Relaxed surfaces of Na3Ru4O12 (P1)

Miller indices refer to the conventional cell with roughly a = 10.4 Å, b = 5.2 Å, c = 6.0 Å, alpha = 64.3°, beta = 115.7°, gamma = 120.0°. A slab's termination, or an adsorbate's site, needn't be the most stable one. Unless it was free, the lattice is the bulk crystal's, which may come from another functional.

A (001) slab (12 Na, 48 O and 16 Ru atoms), relaxed in r2SCAN with the first 30 atoms held:
76
Lattice="5.2156 0 0 -0.0405 18.0062 0 0 0 24.6276" pbc="T T F"
O 0.447 1.532 10.737
O 3.488 3.16 10.719
O 0.813 4.273 10.725
O 3.141 6.01 10.697
O 0.947 7.758 10.683
O 3.535 8.773 10.671
O 0.426 10.535 10.737
O 3.467 12.164 10.719
O 0.793 13.276 10.725
O 3.121 15.014 10.697
O 0.927 16.761 10.683
O 3.515 17.776 10.671
Na 2.459 1.283 11.911
Na 5.084 6.218 11.948
Na 2.439 10.286 11.911
Na 5.064 15.221 11.948
Na 5.033 3.052 12.679
Na 5.013 12.055 12.679
O 1.84 2.976 13.795
O 1.82 11.98 13.795
O 1.477 0.277 13.866
O 4.048 1.308 13.86
O 4 4.74 13.883
O 1.326 5.722 13.872
O 4.437 7.478 13.901
O 1.457 9.28 13.866
O 4.028 10.311 13.86
O 3.98 13.743 13.883
O 1.306 14.725 13.872
O 4.417 16.482 13.901
Na 2.533 1.544 7.6
Na 2.513 10.547 7.6
O 4.579 1.492 8.539
O 4.559 10.495 8.539
O 1.48 3.227 8.637
O 4.038 4.209 8.621
O 4.143 7.775 8.612
O 1.535 8.803 8.616
O 1.46 12.23 8.637
O 4.018 13.213 8.621
O 4.123 16.778 8.612
O 1.514 17.807 8.616
O 1.909 5.989 8.66
O 1.889 14.992 8.66
Ru 5.071 3.014 9.616
Ru 2.544 7.487 9.621
Ru 5.143 8.996 9.646
Ru 5.051 12.017 9.616
Ru 2.524 16.49 9.621
Ru 5.123 17.999 9.646
Ru 2.469 4.508 9.689
Ru 2.449 13.511 9.689
Ru 5.074 -0.001 14.874
Ru 2.459 1.514 14.944
Ru 2.374 4.5 14.887
Ru 5.054 9.002 14.874
Ru 2.439 10.517 14.944
Ru 2.354 13.503 14.887
Ru 4.988 5.999 14.973
Ru 4.968 15.002 14.973
O 3.495 0.284 15.991
O 0.86 1.254 15.985
O 2.973 3.024 16.029
O 0.798 4.707 15.996
O 3.368 5.742 15.996
O 0.379 7.517 16.011
O 3.474 9.287 15.991
O 0.839 10.257 15.985
O 2.952 12.028 16.029
O 0.778 13.71 15.996
O 3.348 14.745 15.996
O 0.359 16.52 16.011
Na 2.422 7.546 16.783
Na 2.401 16.549 16.783
Na 5.006 2.957 16.855
Na 4.986 11.96 16.855

A (100) slab (6 Na, 24 O and 8 Ru atoms, net moment 1.2 μB), relaxed in r2SCAN with the first 19 atoms held:
38
Lattice="5.2156 0 0 2.5114 5.4793 0 0 0 31.6031" pbc="T T F"
O 5.703 1.589 11.728
Na 2.5 2.651 12.289
O 4.089 4.532 12.799
Ru 5.214 0.152 12.909
O 3.596 1.043 13.404
O 6.733 4.255 13.793
Ru 5.121 5.16 14.349
O 1.008 0.776 14.384
O 4.498 3.795 15.535
O 3.202 0.311 16.068
Na 5.145 1.571 16.211
O 6.603 3.285 17.216
Ru 5.04 4.453 17.257
O 3.386 5.341 17.747
O 4.061 3.026 18.164
Ru 2.431 3.899 18.652
O 6.06 5.03 18.815
Na 5.094 1.407 19.457
O 1.901 2.459 19.835
O 2.507 2.313 7.191
Na 6.016 3.899 7.559
O 4.065 0.352 8.51
Ru 2.479 1.51 8.717
O 1.479 0.023 9.208
O 5.969 2.427 9.203
Ru 5.1 0.917 9.997
O 3.477 2.075 10.173
Na 5.045 3.942 10.781
O 7.105 4.912 11.131
O 3.046 4.611 20.406
Na 2.517 0.131 20.95
O 4.09 1.935 21.542
Ru 2.501 3.171 21.571
O 1.476 1.745 22.312
O 6.128 4.082 22.285
Ru 5.114 2.658 22.95
O 3.586 3.83 22.941
O 5.091 2.145 24.516

A (102) slab (18 Na, 72 O and 24 Ru atoms, net moment 3.5 μB), relaxed in r2SCAN with the first 57 atoms held:
114
Lattice="5.2156 0 0 2.4709 20.2073 0 0 0 30.4759" pbc="T T F"
O 6.046 12.932 11.775
Ru 4.979 8.564 11.988
O 4.048 3.733 12.106
O 3.459 11.955 12.052
Ru 2.37 7.083 12.232
O 1.477 2.739 12.38
O 5.652 10.272 12.521
Na 4.95 14.716 12.579
O 4.457 1.009 12.884
Na 2.309 16.624 12.859
O 3.325 8.601 13.001
Ru 2.469 4.205 13.104
O 5.999 7.526 13.286
O 3.817 19.512 13.314
Ru 5.08 2.729 13.443
O 6.492 18.567 13.58
O 2.958 5.958 13.727
Na 2.38 10.798 13.675
O 4.331 16.842 13.955
O 0.851 4.24 14.123
Ru 7.47 20.079 14.336
O 3.479 3.264 14.4
O 6.539 15.249 14.453
Ru 4.861 18.598 14.58
O 3.968 14.254 14.728
O 0.457 1.58 14.869
Na 4.971 6.024 14.926
Na 2.329 7.932 15.207
O 1.733 12.524 15.232
O 5.816 20.117 15.349
Ru 4.96 15.721 15.452
O 3.274 19.042 15.633
O 3.837 10.821 15.661
Ru 2.356 14.245 15.79
O 1.296 9.875 15.928
Na 2.4 2.107 16.023
O 5.449 17.474 16.075
O 4.351 8.15 16.303
O 3.342 15.756 16.471
Ru 2.275 11.388 16.684
O 5.97 14.779 16.747
O 1.344 6.557 16.801
Ru 4.881 9.907 16.928
O 3.988 5.563 17.076
O 2.948 13.096 17.217
Na 2.246 17.54 17.274
O 1.753 3.833 17.579
Na 4.82 19.448 17.554
O 5.836 11.425 17.697
Ru 4.981 7.029 17.8
O 3.858 2.129 18.009
O 3.295 10.35 17.981
Ru 2.376 5.553 18.138
O 1.316 1.184 18.276
O 5.469 8.782 18.423
Na 4.891 13.623 18.37
O 6.842 19.666 18.651
O 4.092 0.352 7.724
O 1.462 1.038 7.735
Na 4.988 13.844 8.326
O 4.394 18.536 8.271
O 5.141 3.161 8.657
O 6.524 16.779 8.674
Ru 5.129 1.484 8.76
O 3.953 15.762 8.907
Ru 5.017 20.204 8.854
O 1.814 14.053 9.262
Ru 4.934 17.271 9.602
O 4.038 12.427 9.783
O 3.58 1.26 9.877
Ru 2.321 15.785 9.91
O 0.945 0.557 9.99
O 1.44 11.44 10.045
O 5.552 18.989 10.284
Na 5.035 5.041 10.511
O 4.427 9.712 10.58
Ru 2.443 12.881 10.731
O 3.303 17.298 10.673
O 5.943 16.235 10.939
O 1.337 7.999 11
Ru 5.058 11.414 11.096
O 4.005 7.03 11.279
O 2.918 14.641 11.388
Na 7.524 19.279 11.36
O 1.835 5.346 11.629
Na 2.454 0.807 11.846
O 3.37 7.069 18.864
Ru 2.302 2.678 19.002
O 0.79 6.121 19.137
O 3.836 18.072 19.197
Ru 4.903 1.209 19.316
Na 2.282 8.928 19.397
O 6.439 17.02 19.488
O 2.919 4.417 19.61
Na 4.981 10.764 19.789
O 4.174 15.319 19.938
O 0.684 2.7 20.06
O 6.467 13.683 20.149
Ru 7.428 18.542 20.171
O 3.324 1.693 20.326
O 3.957 12.646 20.328
Na 4.957 4.65 20.383
Ru 4.825 17.045 20.511
O 0.283 0.064 20.82
O 2.033 10.915 21.006
O 5.818 18.551 21.237
Ru 2.203 12.64 21.271
Ru 4.808 14.094 21.259
O 3.225 17.556 21.496
Na 2.317 0.249 21.641
O 5.381 15.799 21.963
O 5.891 12.976 22.367
O 3.23 13.75 22.379
Na 2.305 15.855 22.588

A (20-1) slab (18 Na, 72 O and 24 Ru atoms), relaxed in r2SCAN with the first 38 atoms held:
114
Lattice="5.2156 0 0 0.3454 24.2538 0 0 0 25.5049" pbc="T T F"
O 0.823 9 11.322
O 0.995 21.127 11.322
O 0.64 2.914 11.361
O 0.812 15.041 11.361
Na 2.652 1.77 11.727
Na 2.825 13.897 11.727
O 1.682 5.603 11.793
O 1.842 11.701 11.819
O 1.855 17.73 11.793
O 2.015 23.827 11.819
Ru 5.267 4.643 12.075
Na 2.765 8.016 12.122
Ru 0.23 10.67 12.076
Ru 5.44 16.77 12.075
Na 2.938 20.143 12.122
Ru 0.403 22.796 12.076
O 4.223 6.099 12.642
O 4.396 18.226 12.642
O 4.241 0.089 12.713
O 4.414 12.216 12.713
O 3.68 3.735 12.768
O 3.845 9.877 12.834
O 3.853 15.862 12.768
O 4.017 22.004 12.834
Ru 2.66 5.252 13.447
Ru 2.835 11.367 13.421
Ru 2.833 17.378 13.447
Ru 3.008 23.494 13.421
Na 5.226 1.977 13.644
Na 5.399 14.104 13.644
O 1.006 4.28 13.738
O 1.216 10.39 13.71
O 1.179 16.407 13.738
O 1.389 22.517 13.71
O 2.033 0.971 14.13
O 2.205 13.098 14.13
O 2.118 6.942 14.183
O 2.291 19.069 14.183
O 2.712 1.668 6.718
O 2.884 13.795 6.719
O 3.069 7.149 7.218
O 3.242 19.276 7.218
Na 5.144 5.822 7.786
Na 5.317 17.948 7.786
O 4.214 3.653 7.948
O 4.387 15.78 7.948
O 4.309 9.533 8.02
O 4.482 21.66 8.02
Ru 2.653 2.527 8.153
Ru 2.826 14.654 8.153
Na 5.327 11.838 8.318
Na 5.5 23.965 8.318
Ru 2.778 8.414 8.362
O 1.641 9.857 8.428
Ru 2.951 20.541 8.362
O 1.814 21.984 8.428
O 1.612 4.025 8.605
O 1.785 16.151 8.605
O 1.033 1.659 8.868
O 1.206 13.785 8.868
O 1.07 7.473 8.951
O 1.242 19.6 8.951
Ru 5.254 3.147 9.498
Ru 0.184 9.059 9.525
Ru 5.427 15.274 9.498
Ru 0.357 21.186 9.525
O 3.644 1.997 9.635
O 3.816 14.124 9.635
Na 2.592 5.763 9.779
Na 2.765 17.89 9.779
O 3.694 8.08 9.924
O 3.867 20.208 9.924
O 4.664 4.866 10.213
O 4.837 16.993 10.213
O 4.849 10.775 10.267
O 5.021 22.902 10.267
O 3.303 5.162 15.248
O 3.476 17.289 15.248
O 3.41 11.162 15.302
O 3.583 23.29 15.302
Na 0.149 9.982 15.509
Na 0.322 22.109 15.509
O 4.273 7.989 15.84
O 4.446 20.116 15.84
O 4.154 1.904 15.91
Na 0.096 4.161 15.927
O 4.326 14.031 15.91
Na 0.269 16.288 15.928
Ru 2.556 0.724 15.989
Ru 2.649 6.813 16.021
Ru 2.728 12.851 15.989
Ru 2.822 18.94 16.021
O 1.432 2.166 16.525
O 1.604 14.293 16.525
O 1.687 8.381 16.592
O 1.86 20.508 16.592
O 1.132 11.901 16.793
O 1.305 24.029 16.793
O 1.084 6.006 16.898
O 1.257 18.133 16.898
Ru 5.251 7.496 17.315
Ru 5.424 19.623 17.315
Ru 5.158 1.26 17.361
Ru 5.331 13.387 17.361
O 3.744 6.372 17.528
Na 2.76 10.187 17.517
O 3.917 18.498 17.528
Na 2.933 22.314 17.517
O 3.55 0.193 17.558
O 3.722 12.32 17.558
O 5.163 8.503 18.665
O 5.336 20.63 18.665
O 5.217 1.926 18.876
O 5.39 14.053 18.876

A (201) slab (24 Na, 96 O and 32 Ru atoms), relaxed in r2SCAN with the first 68 atoms held:
152
Lattice="5.2156 0 0 -0.4264 31.9522 0 0 0 26.0852" pbc="T T F"
O 3.161 1.912 10.84
O 2.948 17.888 10.84
O 2.958 9.944 10.854
O 2.745 25.92 10.854
Ru 2.488 0.144 11.114
O 1.477 6.46 11.064
Ru 2.469 8.096 11.068
O 1.296 14.43 11.103
Ru 2.275 16.12 11.114
O 1.264 22.436 11.064
Ru 2.256 24.072 11.068
O 1.083 30.406 11.103
Na 2.329 12.368 11.312
Na 2.116 28.344 11.312
Na 5.104 2.894 11.643
Na 4.891 18.87 11.643
Na 4.971 10.532 11.901
Na 4.758 26.508 11.901
O 0.834 0.625 12.007
Ru 5.08 6.92 12.022
O 0.851 8.576 11.967
Ru 4.881 14.899 11.986
O 0.62 16.601 12.007
Ru 4.867 22.896 12.022
O 0.638 24.552 11.967
Ru 4.668 30.875 11.986
O 4.351 13.047 12.2
O 4.138 29.023 12.2
O 4.457 5.129 12.279
O 4.244 21.105 12.279
O 3.479 7.821 12.646
O 3.266 23.798 12.646
O 3.295 15.761 12.736
O 3.081 31.737 12.736
O 1.344 11.836 13.349
O 1.131 27.812 13.349
O 1.346 3.79 13.416
O 1.133 19.766 13.416
O 0.457 6.517 13.809
O 0.254 14.548 13.824
O 0.244 22.493 13.809
O 0.041 30.525 13.824
O 3.988 11.065 14.034
Ru 4.981 12.701 14.037
O 3.775 27.041 14.034
Ru 4.767 28.677 14.037
O 4.021 3.059 14.072
Ru 4.999 4.749 14.084
O 3.808 19.035 14.072
Ru 4.786 20.725 14.084
Na 5.053 0.997 14.281
Na 4.84 16.973 14.281
Na 2.4 7.499 14.612
Na 2.187 23.475 14.612
O 3.362 13.181 14.936
Na 2.266 15.137 14.871
O 3.149 29.157 14.936
Na 2.053 31.113 14.871
Ru 2.39 3.527 14.956
O 3.345 5.23 14.976
Ru 2.376 11.525 14.992
Ru 2.177 19.504 14.956
O 3.132 21.206 14.976
Ru 2.163 27.501 14.992
O 1.86 1.676 15.169
O 1.753 9.734 15.249
O 1.647 17.652 15.169
O 1.54 25.71 15.249
O 0.003 4.962 7.291
O -0.21 20.937 7.29
O 1.532 2.646 7.517
O 5.001 13.009 7.463
O 1.319 18.622 7.517
O 4.788 28.986 7.463
O 1.213 10.518 7.556
O 1 26.495 7.556
O 4.184 2.048 7.885
O 3.897 9.993 7.931
O 3.971 18.024 7.885
O 3.683 25.969 7.931
Ru -0.004 3.565 8.207
Ru -0.217 19.541 8.207
Ru 4.925 11.503 8.26
Ru 4.712 27.479 8.26
Na 4.997 7.844 8.37
Na 4.784 23.821 8.37
Na 3.133 14.32 8.458
Na 2.919 30.296 8.458
Ru 2.619 2.326 9.012
Ru 2.314 10.336 9.044
Ru 2.406 18.302 9.012
Ru 2.1 26.313 9.044
O 3.184 12.029 9.125
O 2.97 28.006 9.125
O 1.812 8.485 9.227
O 1.599 24.462 9.227
O 1.978 0.545 9.278
O 3.665 3.919 9.309
O 1.764 16.521 9.278
O 3.452 19.895 9.309
O 1.035 3.363 9.746
O 0.822 19.339 9.745
O 0.687 11.228 9.815
O 0.474 27.204 9.815
O 4.076 7.257 10.391
O 3.854 15.216 10.419
O 3.863 23.233 10.391
O 3.64 31.192 10.419
Na 2.507 4.499 11.284
Na 2.294 20.475 11.284
O 0.796 4.381 15.716
O 0.771 12.4 15.654
O 0.582 20.357 15.716
O 0.558 28.376 15.654
O 4.018 8.374 16.162
O 3.805 24.35 16.162
O 4.09 0.407 16.303
O 3.877 16.383 16.303
O 1.505 7.552 16.782
O 2.981 11.083 16.816
O 1.292 23.528 16.782
O 2.768 27.06 16.816
O 3.005 3.245 16.861
O 1.305 15.697 16.922
O 2.792 19.221 16.861
O 1.091 31.673 16.922
Ru 2.464 1.361 17.025
Ru 2.354 9.277 16.993
Ru 2.251 17.337 17.025
Ru 2.141 25.253 16.993
Na 2.544 5.619 17.165
Na 2.331 21.595 17.165
Na 4.61 12.572 17.434
Na 4.397 28.548 17.434
Ru 4.979 7.976 17.623
Ru 4.765 23.952 17.623
Na 5.055 3.737 17.701
Na 4.842 19.713 17.701
Ru 5.068 0.163 17.862
Ru 4.855 16.139 17.862
O 0.876 1.715 18.131
O 0.791 9.439 18.139
O 0.663 17.691 18.131
O 0.578 25.415 18.139
O 4.836 6.309 18.156
O 4.623 22.286 18.156
O 3.43 8.68 18.449
O 3.217 24.656 18.449
O 3.578 1.149 18.537
O 3.365 17.126 18.537
O 4.743 14.667 18.689
O 4.53 30.643 18.689

A (302) slab (24 Na, 96 O and 32 Ru atoms, net moment 1 μB), relaxed in r2SCAN with the first 71 atoms held:
152
Lattice="5.2156 0 0 2.2779 27.5081 0 0 0 30.1561" pbc="T T F"
O 3.837 14.39 11.782
O 3.112 27.278 11.764
Na 2.329 11.52 12.341
O 1.296 13.592 12.355
O 5.786 26.364 12.398
O 4.457 4.219 12.521
Ru 5.08 6.027 12.459
Ru 2.275 15.271 12.549
O 2.948 17.059 12.467
O 0.851 7.679 12.583
O 3.835 22.397 12.584
Na 4.971 9.631 12.728
O 3.479 6.856 13.176
O 6.479 21.556 13.181
O 4.351 12.099 13.297
Ru 4.881 13.963 13.284
O 2.745 25.042 13.349
Na 4.891 17.948 13.372
Ru 2.256 23.182 13.362
O 1.346 2.764 13.506
O 5.836 15.653 13.488
O 4.021 1.967 14.08
O 3.295 14.739 14.123
Na 7.331 27.402 14.065
O 0.457 5.434 14.192
O 4.244 20.102 14.246
Ru 4.867 21.909 14.184
Ru 4.999 3.646 14.274
O 1.344 10.771 14.309
O 5.853 23.562 14.307
Na 4.758 25.513 14.453
O 3.988 9.93 14.906
O 3.266 22.739 14.9
O 1.86 0.474 15.021
Ru 2.39 2.338 15.009
Na 2.4 6.323 15.096
Ru 4.981 11.556 15.086
O 5.469 13.416 15.073
O 3.345 4.028 15.213
O 6.349 18.647 15.231
O 0.804 3.114 15.847
Na 4.84 15.777 15.79
O 3.808 17.85 15.805
Ru 2.376 10.284 15.908
O 5.459 21.316 15.916
O 1.753 8.476 15.97
O 3.362 11.937 16.032
Ru 4.786 19.529 15.998
O 6.346 26.654 16.033
Na 2.266 13.888 16.178
O 5.99 11.113 16.625
O 3.775 25.813 16.631
O 1.647 16.356 16.746
Ru 2.177 18.22 16.734
O 2.978 1.791 16.798
Na 2.187 22.205 16.821
Ru 4.767 27.439 16.811
O 3.132 19.91 16.938
O 3.858 7.022 16.956
Na 2.349 4.152 17.514
O 1.316 6.224 17.529
O 2.968 9.691 17.641
O 5.806 18.997 17.572
Ru 7.378 26.167 17.633
Ru 2.295 7.903 17.723
O 6.755 24.359 17.695
O 0.871 0.311 17.757
O 3.855 15.029 17.758
Na 4.991 2.263 17.902
O 5.777 26.996 18.35
O 1.284 14.188 18.355
O 1.467 2.471 7.676
O 5.153 4.792 7.832
O 4.099 1.827 7.898
O 1.217 10.092 8.404
Ru 5.136 3.242 8.489
O 5.03 12.536 8.552
O 3.927 9.475 8.722
Na 5.043 7.147 8.881
O 1.933 0.105 9.103
Ru 2.553 1.875 9.083
Ru 4.953 10.968 9.184
O 6.531 18.136 9.24
O 5.022 20.483 9.29
O 3.974 17.51 9.543
O 3.578 3.415 9.61
O 1.792 7.884 9.825
Na 3.041 13.765 9.755
Ru 2.366 9.715 9.872
O 0.947 2.781 9.96
Ru 5.002 18.984 10.029
O 3.224 11.417 10.109
O 6.337 26.098 10.074
O 5.923 10.548 10.701
Ru 2.408 17.668 10.69
Na 4.806 23.107 10.652
O 3.778 25.215 10.654
O 3.091 1.217 10.838
O 1.776 15.854 10.761
Ru 4.75 26.877 10.783
O 4.086 6.547 10.865
O 3.442 19.222 11.151
O 1.482 5.629 11.492
O 6.035 18.604 11.537
Na 2.462 3.638 11.627
Ru 2.463 7.271 11.611
O 2.995 9.191 11.606
O 6.823 23.749 11.572
Ru 2.136 25.585 11.566
Na 5.058 1.866 11.759
Na 2.294 19.585 13.191
Na 4.888 10.486 18.416
O 4.336 4.73 18.535
Ru 4.897 6.613 18.467
Ru 2.261 15.841 18.546
O 3.801 22.912 18.46
O 2.799 17.729 18.589
O 5.863 8.307 18.669
O 6.505 22.026 18.987
Na 2.305 20.05 19.141
O 3.315 7.372 19.32
O 4.249 12.706 19.342
Ru 4.876 14.533 19.322
Na 4.831 18.183 19.423
Ru 2.138 23.717 19.382
O 2.76 25.536 19.403
O 1.39 3.358 19.481
O 5.852 16.203 19.52
Ru 4.762 22.357 19.869
O 4.037 2.59 20.031
O 1.307 11.201 20.097
O 3.281 15.33 20.111
Na 4.383 26.969 20.138
O 4.62 20.644 20.224
Ru 4.969 4.222 20.305
O 5.516 6.098 20.347
O 5.79 23.755 20.54
O 4.009 10.327 20.628
O 3.213 22.97 20.768
Na 5.065 8.396 20.877
Ru 2.365 2.937 21.001
Ru 4.877 12.002 20.993
O 5.461 13.833 21.093
Na 2.36 6.497 21.203
O 3.395 4.44 21.463
Ru 2.269 10.649 21.516
O 2.236 1.379 21.645
O 0.892 3.853 21.78
Na 2.355 14.15 21.758
O 2.122 8.949 21.908
O 3.293 12.081 22.158
O 5.951 11.318 22.423

A (101) slab (18 Na, 72 O and 24 Ru atoms), relaxed in r2SCAN with the first 48 atoms held:
114
Lattice="5.2156 0 0 -0.2334 23.5051 0 0 0 27.3287" pbc="T T F"
O 4.048 5.416 11.447
O 3.325 10.365 11.352
O 1.323 17.169 11.447
O 0.6 22.118 11.352
Na 5.104 0.9 11.573
Na 2.38 12.653 11.573
O 0.783 9.368 11.845
O 3.274 21.121 11.845
O 1.477 4.497 11.914
O 3.968 16.249 11.914
Ru 2.469 6.079 12.331
Ru 4.96 17.831 12.331
O 2.958 7.92 12.591
O 0.233 19.673 12.591
O 4.457 2.902 12.754
O 1.733 14.655 12.754
Ru 5.08 4.7 12.957
Ru 2.356 16.452 12.957
O 0.851 6.316 13.322
O 3.342 18.069 13.322
O 1.346 1.319 13.515
O 3.837 13.072 13.515
Na 2.329 10.15 13.646
Na 4.82 21.903 13.646
O 3.479 5.415 13.788
Na 4.971 8.225 13.753
O 0.754 17.167 13.788
Na 2.246 19.978 13.753
O 4.021 0.446 13.965
O 1.296 12.198 13.965
Ru 4.999 2.078 14.403
Ru 2.275 13.831 14.403
O 0.457 3.859 14.585
O 2.948 15.611 14.585
O 4.351 10.583 14.677
O 1.627 22.336 14.677
Ru 2.39 0.676 14.939
Ru 4.881 12.429 14.939
O 3.345 2.318 15.388
O 0.62 14.07 15.388
O 1.344 9.121 15.483
O 3.835 20.874 15.483
Na 2.4 4.605 15.61
Na 4.891 16.358 15.61
O 0.804 1.321 15.882
O 3.295 13.074 15.882
O 3.988 8.202 15.951
O 1.264 19.954 15.951
O 1.562 1.858 7.658
O 4.053 13.611 7.658
O 4.188 1.164 7.81
O 1.463 12.916 7.81
O -0.022 4.116 8.076
O 2.469 15.868 8.076
Ru 0.009 2.51 8.557
Ru 2.5 14.263 8.557
O 4.454 11.09 8.765
O 1.729 22.842 8.765
Ru 2.638 1.07 8.983
Ru -0.086 12.823 8.983
O 1.337 9.443 9.508
O 3.828 21.196 9.508
Na 5.023 6.38 9.619
Na 2.298 18.133 9.619
O 3.714 2.491 9.743
O 0.99 14.244 9.743
O 1.068 1.918 9.96
O 3.995 8.492 9.954
O 3.559 13.671 9.96
O 1.27 20.244 9.954
Ru 4.968 10.115 10.33
Ru 2.243 21.867 10.33
O 3.13 0.178 10.641
O 1.824 6.906 10.647
O 0.405 11.931 10.641
O 4.315 18.658 10.647
Ru 2.352 8.723 10.908
Ru 4.843 20.476 10.908
Na 2.49 2.519 11.749
Na 4.981 14.271 11.749
Ru 4.967 9.809 16.378
Ru 2.243 21.562 16.378
O 0.29 11.67 16.699
O 2.781 23.423 16.699
O 1.733 6.596 16.768
O 4.224 18.349 16.768
Ru 2.368 8.409 16.97
Ru 4.859 20.161 16.97
O 4.022 5.035 17.318
O 1.298 16.787 17.318
O 3.344 10.033 17.396
O 0.619 21.785 17.396
Na 5.044 0.243 17.591
Na 2.529 2.1 17.583
Na 2.32 11.995 17.591
Na 5.02 13.852 17.583
O 1.515 4.064 17.723
O 4.006 15.817 17.723
O 0.772 9.089 17.858
O 3.263 20.842 17.858
Ru 2.368 5.682 18.319
Ru 4.859 17.434 18.319
Ru 4.976 4.264 18.64
O 2.951 7.49 18.639
Ru 2.252 16.016 18.64
O 0.226 19.243 18.639
O 4.811 2.524 18.749
O 2.087 14.276 18.749
Na 5.067 7.688 19.319
Na 2.343 19.44 19.319
O 0.789 5.587 19.484
O 3.28 17.34 19.484
O 3.451 4.824 19.638
O 0.727 16.577 19.638
